Relaxed structures: HfSc on amorphous HfO2

The learned potential PET-MAD made the oxide and the electrode by melting and quenching. DFT then relaxed the atoms toward forces of 0.1 eV/Å.

A periodic stack of oxide and electrode (Hf68O84Sc25), relaxed in r2SCAN:
177
Lattice="10.5 0 0 0 10.5 0 0 0 24.8815" pbc="T T T"
O 7.014 1.158 0.084
O 1.683 6.499 0.092
Hf 2.987 2.257 0.244
O 3.784 4.196 0.269
O 8.515 3.674 0.483
Hf 6.51 3.218 0.703
O 4.532 8.882 0.719
Hf 5.511 0.045 0.972
O 9.995 5.762 0.958
Hf 5.992 7.234 1
O 1.808 8.918 1.148
O 9.742 8.601 1.237
O 7.087 9.164 1.214
O 4.084 6.567 1.274
O 4.82 2.056 1.432
Hf 10.455 3.884 1.47
O 2.358 0.849 1.692
Hf 0.332 10.428 1.668
O 2.03 3.289 1.813
O 7.627 6.26 1.925
Hf 0.767 7.214 1.862
O 5.607 4.328 2.313
Hf 3.559 4.929 2.283
O 10.398 1.961 2.41
O 7.202 2.509 2.683
O 1.362 5.357 2.701
O 8.947 10.382 2.751
O 5.189 0.052 2.89
Hf 8.248 8.289 2.86
O 6.163 7.814 3.073
Hf 3.075 9.642 3.196
O 9.222 4.181 3.323
O 2.186 7.796 3.4
Hf 1.847 2.068 3.528
Hf 7.272 4.791 3.47
O 9.855 7.012 3.478
Hf 5.286 2.068 3.563
Hf 8.743 1.565 3.729
O 1.116 10.456 3.656
O 3.546 3.381 3.807
O 4.316 5.991 4.036
O 3.453 0.966 4.248
Hf 0.235 5.251 4.46
O 8.15 8.848 4.741
O 0.695 3.184 4.766
O 6.918 1.187 4.896
O 5.989 3.723 4.883
O 7.473 6.173 4.9
O 4.301 8.883 4.929
Hf 5.758 7.415 4.998
O 9.581 0.815 5.412
Hf 2.681 7.493 5.405
O 2.04 5.424 5.48
Hf 4.043 4.509 5.603
O 0.597 7.648 5.805
Hf 0.601 9.791 5.859
Hf 3.647 0.147 6.19
Hf 8.928 7.327 6.153
O 9.791 5.34 6.274
O 1.704 0.993 6.357
O 4.143 2.458 6.36
O 4.474 6.465 6.406
Hf 7.579 10.187 6.364
Sc 6.262 2.455 6.62
Sc 0.034 2.282 6.658
O 6.852 8.163 6.661
O 5.628 0.202 6.995
O 9.359 9.177 6.974
Sc 1.168 5.437 7.467
Sc 8.561 4.659 7.956
Hf 3.457 2.992 8.265
Sc 4.125 5.921 8.404
Sc 2.399 8.515 8.478
Hf 1.893 0.691 8.643
Sc 6.775 7.499 8.614
Sc 9.9 9.528 8.945
Hf 5.169 0.134 9.044
Sc 8.36 1.715 9.126
Sc 5.99 3.723 9.842
Hf 0.848 3.252 9.934
Sc 9.403 6.734 10.174
Hf 1.766 6.451 10.342
Hf 4.46 7.953 10.843
Hf 7.402 9.235 10.782
Hf 8.64 3.737 11.13
Sc 3.673 1.78 11.418
Hf 1.967 9.59 11.368
Hf 6.792 6.249 11.549
Sc 3.647 4.913 11.736
Hf 10.103 1.02 11.814
Hf 7.121 1.291 12.001
Hf 0.417 4.979 12.527
Hf 10.243 8.448 12.706
Hf 5.875 3.61 13.209
Hf 5.005 10.022 13.233
Hf 2.127 6.968 13.604
Hf 7.753 9.083 13.634
Sc 1.535 2.44 13.839
Hf 5.04 6.96 13.8
Hf 8.879 3.078 13.944
Sc 8.571 6.121 14.004
Hf 2.284 9.714 14.494
Hf 10.062 0.464 15.011
Hf 3.533 4.684 14.981
Hf 4.109 1.771 15.056
Sc 7.098 1.031 15.205
Sc 0.569 4.991 15.735
Hf 6.497 4.93 15.761
Sc 10.469 7.986 15.913
Sc 6.872 8.051 16.125
Hf 3.29 7.299 16.368
Sc 4.821 10.006 16.794
Sc 8.907 2.851 17.031
O 10.393 6.205 17.316
Sc 5.848 2.499 17.474
Sc 1.488 10.174 17.505
Sc 2.733 3.181 17.591
O 7.237 4.24 17.796
Sc 8.773 10.233 17.787
Hf 8.357 6.093 17.937
O 8.161 8.154 17.876
O 2.161 1.343 18.57
O 9.446 2.257 18.945
O 5.029 9.949 18.852
O 1.548 4.034 19.111
Hf 1.107 6.137 19.087
O 4.241 3.375 19.178
O 0.011 10.248 19.216
O 6.696 6.372 19.292
Hf 6.505 8.579 19.322
Hf 4.086 1.078 19.563
O 7.683 10.362 19.599
Hf 6.05 4.496 19.684
O 9.592 5.78 19.683
Hf 0.651 1.639 19.937
O 3.016 6.208 19.968
Hf 7.904 1.793 20.151
O 0.943 7.826 20.618
O 2.998 9.906 20.561
O 7.669 3.822 20.651
Hf 2.923 4.182 20.771
O 8.072 8.199 20.878
O 2.51 2.067 20.965
O 5.247 8.037 21.038
Hf 9.945 9.105 20.985
Hf 3.12 7.907 21.121
O 4.91 4.756 21.375
Hf 9.297 4.846 21.397
O 1.103 5.089 21.404
O 4.915 1.014 21.52
O 10.139 2.933 21.544
O 0.434 0.43 21.669
O 8.101 1.411 22.235
Hf 3.046 0.455 22.351
Hf 6.791 7.695 22.412
O 7.604 5.798 22.459
O 3.01 6.464 22.807
O 2.987 3.855 22.86
O 9.551 9.01 22.945
Hf 6.268 1.19 22.995
O 2.857 9.025 22.953
Hf 10.367 1.715 23.182
O 9.93 5.478 23.23
O 6.747 9.644 23.271
Hf 4.794 4.947 23.404
Hf 1.44 5.146 23.404
O 5.849 3.113 23.595
O 1.795 1.302 23.71
O 5.178 7.083 23.767
O 4.305 0.815 24.104
O 0.649 3.395 24.425
O 7.722 7.533 24.392
Hf 3.176 7.797 24.538
Hf 8.457 9.534 24.499
Hf 8.404 5.645 24.573
O 9.834 0.586 24.821
O 6.357 5.201 24.868

A periodic stack of oxide and electrode (Hf68O84Sc25), relaxed in r2SCAN:
177
Lattice="10.5 0 0 0 10.5 0 0 0 24.5115" pbc="T T T"
O 2.742 1.162 0.005
O 7.389 9.2 0.013
O 9.62 7.936 0.066
Hf 0.883 0.192 0.211
Hf 0.836 3.845 0.225
O 4.639 9.327 0.295
O 5.911 4.109 0.382
O 9.34 0.634 0.508
O 3.124 4.232 0.464
O 8.182 5.962 0.78
Hf 4.627 5.571 0.906
O 3.166 7.043 0.862
O 5.281 1.307 1.253
Hf 3.539 2.45 1.32
Hf 7.845 3.976 1.35
Hf 0.955 7.374 1.273
Hf 8.039 7.87 1.453
O 9.837 3.52 1.78
O 5.852 7.185 1.789
O 1.705 2.935 2.005
Hf 4.135 8.463 2.201
O 0.685 0.354 2.262
O 7.492 2.158 2.297
O 9.972 8.124 2.503
Hf 9.128 0.899 2.56
O 2.152 8.639 2.587
O 0.696 5.807 2.709
O 4.659 5.101 2.934
O 7.571 10.105 2.866
O 7.394 4.782 3.129
Hf 5.917 1.278 3.25
O 4.071 2.321 3.237
O 4.827 10.027 3.177
Hf 0.52 3.662 3.518
O 7.87 7.449 3.529
Hf 6.122 6.382 3.996
O 4.305 7.606 4.017
Hf 1.202 9.746 3.992
O 9.368 2.345 4.088
Hf 9.962 6.776 4.12
O 9.676 10.245 4.29
Hf 3.959 3.981 4.51
O 6.038 2.899 4.703
O 2.043 4.665 4.745
O 9.772 4.841 4.73
O 2.842 10.497 4.766
O 1.039 7.875 4.941
Hf 7.818 9.2 4.899
O 6.25 0.23 5.135
Hf 7.943 3.775 5.104
O 1.108 2.299 5.184
Hf 4.552 9.463 5.263
O 6.215 8.11 5.539
O 7.102 5.627 5.612
O 9.029 7.603 5.778
O 4.369 5.514 5.864
Hf 9.786 1.204 5.994
Hf 2.463 6.6 5.951
O 3.884 2.74 6.098
O 7.857 1.981 6.261
O 0.866 10.334 6.32
Hf 0.628 4.037 6.52
Hf 2.404 1.306 6.609
Hf 5.787 1.845 6.577
O 3.675 8.177 6.61
O 8.601 9.937 6.617
O 4.284 0.344 6.942
Sc 10.408 8.617 6.959
Sc 8.543 6 7.21
Sc 5.404 6.906 7.239
Sc 3.663 4.165 7.733
Hf 8.754 2.879 8.069
Sc 2.866 8.734 8.473
Sc 7.786 10.022 8.544
Hf 1.154 6.046 8.616
Sc 6.347 4.116 9.02
Sc 4.737 1.097 9.253
Sc 1.456 2.939 9.307
Hf 10.153 0.555 9.813
Hf 4.066 6.203 10.076
Hf 7.123 6.789 10.149
Sc 10.072 8.046 10.307
Hf 5.185 8.892 10.319
Sc 9.409 4.735 10.379
Hf 7.492 2.13 10.898
Hf 2.352 0.681 11.222
Hf 4.316 3.359 11.277
Hf 1.801 4.927 11.516
Hf 7.863 9.821 11.488
Hf 2.452 8.099 11.611
Hf 10.423 2.451 12.103
Sc 5.161 0.603 12.405
Hf 6.978 4.766 12.619
Hf 5.258 7.357 12.697
Sc 0.116 9.949 12.942
Sc 10.296 6.141 13.123
Sc 8.055 7.646 13.329
Hf 7.883 1.181 13.843
Sc 2.49 2.48 13.841
Sc 3.485 5.663 13.974
Hf 3.119 9.755 14.044
Hf 5.3 3.039 14.254
Sc 9.104 3.586 14.726
Hf 6.087 9.495 14.793
Hf 1.113 4.823 15.421
Hf 6.326 6.423 15.415
Sc 1.08 7.878 15.424
Sc 0.691 0.89 15.725
Sc 8.774 9.161 15.963
Hf 9.227 6.217 16.227
Hf 4.659 1.042 16.363
Sc 3.814 7.713 16.589
Hf 6.691 3.9 16.716
Sc 3.577 4.092 16.848
Hf 7.685 1.29 16.902
O 1.876 8.072 17.408
O 1.213 0.414 17.615
Sc 10.133 3.554 17.623
Sc 6.312 9.312 17.99
O 3.725 2.336 18.11
O 3.574 5.881 18.077
O 8.518 10.02 18.069
Hf 1.591 6.206 18.246
Hf 0.318 9.195 18.236
Hf 5.526 6.136 18.648
O 6.187 4.054 18.779
O 7.838 1.961 19.003
O 0.81 2.718 18.987
Hf 2.241 1.29 19.141
Hf 5.583 1.853 19.175
O 9.408 4.563 19.249
O 5.036 8.089 19.178
O 0.538 7.604 19.664
O 2.367 9.661 19.769
O 6.269 10.423 19.917
Hf 8.358 0.246 20.103
O 1.79 5.111 20.133
O 7.176 6.147 20.11
O 10.354 10.196 20.102
Hf 9.152 6.899 20.243
Hf 7.715 3.997 20.369
Hf 4.375 9.576 20.402
O 3.978 1.171 20.471
O 4.593 5.706 20.679
O 8.252 8.666 20.727
Hf 0.393 3.676 20.764
O 6.382 2.568 21.032
O 1.62 1.937 21.106
O 9.189 2.546 21.294
Hf 1.109 8.988 21.358
O 9.365 5.217 21.501
Hf 2.918 5.343 21.781
Hf 6.01 6.627 21.846
O 2.377 7.304 22.024
O 5.097 8.489 22.03
O 10.145 7.584 22.059
O 6.859 4.718 22.238
O 8.019 0.281 22.26
O 2.867 9.896 22.264
Hf 3.065 1.528 22.39
O 3.889 3.439 22.434
O 1.323 4.27 22.574
O 0.021 10.119 22.832
O 5.042 1.114 22.921
Hf 5.848 3.136 22.879
O 7.699 7.132 22.851
Hf 8.725 8.956 22.862
Hf 9.098 1.816 23.214
Hf 9.311 5.96 23.441
O 4.57 6.276 23.36
Hf 3.512 8.227 23.502
O 0.58 2.058 23.79
O 9.225 3.903 23.922
O 7.255 2.082 24.016
Hf 6.081 0.236 24.32
O 0.592 5.836 24.488
O 1.71 8.861 24.457

A periodic stack of oxide and electrode (Hf68O84Sc25), relaxed in r2SCAN:
177
Lattice="10.5 0 0 0 10.5 0 0 0 24.9393" pbc="T T T"
Hf 0.533 1.233 0.019
Hf 8.183 4.466 0.036
Hf 5.368 1.262 0.1
Hf 3.166 8.667 0.199
Hf 8.37 9.149 0.306
Hf 5.337 6.347 0.479
O 1.875 10.43 0.695
O 9.786 7.727 0.809
O 4.453 10.105 0.949
O 6.805 8.094 1.074
O 6.943 0.284 1.32
O 1.41 5.132 1.257
O 1.925 2.521 1.41
O 6.836 5.179 1.418
O 1.703 7.802 1.455
O 9.908 2.129 1.595
O 9.346 4.713 1.662
O 4.106 4.828 1.717
O 4.531 2.017 1.782
O 4.348 7.649 1.851
O 9.358 9.917 1.975
Hf 2.844 0.734 2.327
Hf 0.49 3.712 2.465
Hf 2.79 6.352 2.505
Hf 5.861 9.239 2.535
Hf 8.349 1.142 2.595
Hf 10.482 8.321 2.701
O 7.274 2.917 2.918
Hf 5.355 3.512 2.87
O 1.441 9.761 3.189
Hf 8.034 5.118 3.34
O 8.834 6.974 3.466
O 4.201 10.122 3.46
O 1.04 6.802 3.676
O 2.074 4.46 3.769
O 5.944 5.182 3.826
O 7.24 10.384 3.815
O 1.978 1.628 3.938
O 9.643 4.004 4.102
O 5.802 8.053 4.279
O 9.616 1.203 4.362
O 4.577 2.68 4.487
O 3.443 7.01 4.514
O 9.8 9.097 4.665
Hf 0.887 10.481 4.998
Hf 4.208 9.05 5.19
Hf 2.635 3.004 5.307
Hf 1.711 5.952 5.41
O 7.673 5.777 5.523
Hf 5.272 6.162 5.467
Hf 8.861 7.403 5.509
Hf 8.239 0.054 5.62
Hf 9.938 2.78 5.843
O 3.519 4.969 5.906
O 5.311 0.114 5.982
O 7.796 2.104 6.03
O 2.336 9.399 6.015
O 1.012 4.106 6.168
O 1.171 1.601 6.263
Hf 5.713 2.144 6.302
O 0.036 6.721 6.296
O 5.825 4.165 6.453
O 7.793 8.79 6.516
O 4.753 8.056 6.946
O 3.717 2.506 6.951
Sc 7.349 4.928 7.505
Sc 4.148 4.476 7.837
Sc 5.766 9.884 7.841
Sc 2.68 8.608 8.044
Hf 0.407 0.559 8.203
Hf 8.303 1.8 8.25
Sc 10.48 6.506 8.374
Sc 8.499 9.168 8.484
Sc 3.337 1.486 8.611
Hf 5.483 7.02 8.755
Hf 0.212 3.457 8.874
Sc 5.877 1.657 9.886
Hf 2.736 6.272 10.061
Hf 8.104 4.02 10.374
Hf 8.181 6.904 10.479
Hf 0.224 8.522 10.456
Hf 5.227 4.574 10.679
Hf 9.736 1.415 10.807
Hf 2.488 3.187 10.92
Sc 4.423 8.758 10.931
Sc 2.003 0.177 10.982
Hf 0.203 5.325 11.4
Sc 7.35 9.631 11.471
Hf 4.346 1.163 12.55
Hf 7.373 1.918 12.456
Hf 5.861 6.639 12.748
Hf 3.087 5.237 12.809
Sc 2.01 7.943 13.078
Sc 0.499 2.791 13.338
Hf 8.341 4.741 13.267
Sc 9.543 7.56 13.308
Sc 9.385 0.168 13.629
Hf 5.557 3.731 13.591
Hf 1.89 0.192 14.163
Hf 4.433 8.908 14.326
Hf 7.289 8.696 14.628
Sc 0.593 5.314 14.861
Hf 5.914 1.019 15.049
Hf 3.104 2.737 15.003
Hf 3.911 5.823 15.443
Sc 8.446 2.866 15.714
Hf 6.77 5.5 15.666
Sc 10.354 9.254 15.922
Hf 0.771 1.542 16.626
Sc 9.15 6.737 16.818
Sc 3.445 0.163 16.929
Sc 2.081 7.589 16.923
Sc 5.729 7.936 17.072
Sc 4.995 3.317 17.231
Sc 1.928 4.511 17.34
Sc 7.902 0.137 17.555
O 8.793 2.312 17.728
O 0.179 8.111 17.871
O 2.839 9.056 18.423
Hf 7.933 4.216 18.463
O 3.391 3.829 18.749
O 8.856 6.077 18.805
O 4.359 0.96 18.865
O 0.627 1.625 18.895
O 6.794 9.046 18.894
Hf 0.939 9.932 18.864
O 6.139 3.432 19.026
O 1.899 6.118 19.111
O 5.05 7.367 19.135
Hf 3.839 5.739 19.309
O 9.37 10.149 19.279
O 7.353 1.04 19.426
Hf 2.583 2.034 19.419
Hf 4.571 9.396 19.485
Hf 7.087 6.996 19.606
Hf 9.32 1.794 19.726
Hf 0.081 6.874 19.678
O 8.999 3.641 20.141
Hf 5.707 1.936 20.28
O 2.204 0.333 20.637
O 8.82 7.854 20.568
O 0.901 8.498 20.551
Hf 7.814 9.736 20.584
O 5.729 10.451 20.996
O 3.901 2.314 21.122
O 4.42 5.268 21.125
O 7.18 5.625 21.154
O 1.336 2.944 21.282
O 3.779 8.598 21.255
O 10.244 5.851 21.455
O 8.721 0.842 21.569
O 6.639 8.136 21.555
O 6.508 2.796 21.995
Hf 1.968 9.28 22.034
Hf 5.782 4.671 22.353
Hf 8.484 6.746 22.414
Hf 0.308 4.174 22.492
Hf 2.589 1.705 22.558
Hf 5.255 9.173 22.626
O 1.076 0.377 23.051
Hf 7.959 1.626 23.236
O 3.57 10.251 23.232
O 9.209 3.221 23.449
O 8.594 8.429 23.394
O 1.726 5.179 23.537
O 6.435 0.16 23.595
O 7.051 5.739 23.736
O 1.719 8.09 23.696
O 1.365 2.791 23.901
O 9.626 5.693 23.928
O 3.905 2.364 24.049
O 4.651 4.907 24.061
O 4.795 7.861 24.081
O 9.151 0.52 24.452
O 6.941 2.716 24.774
Hf 0.826 6.627 24.806
Hf 2.909 4.127 24.924
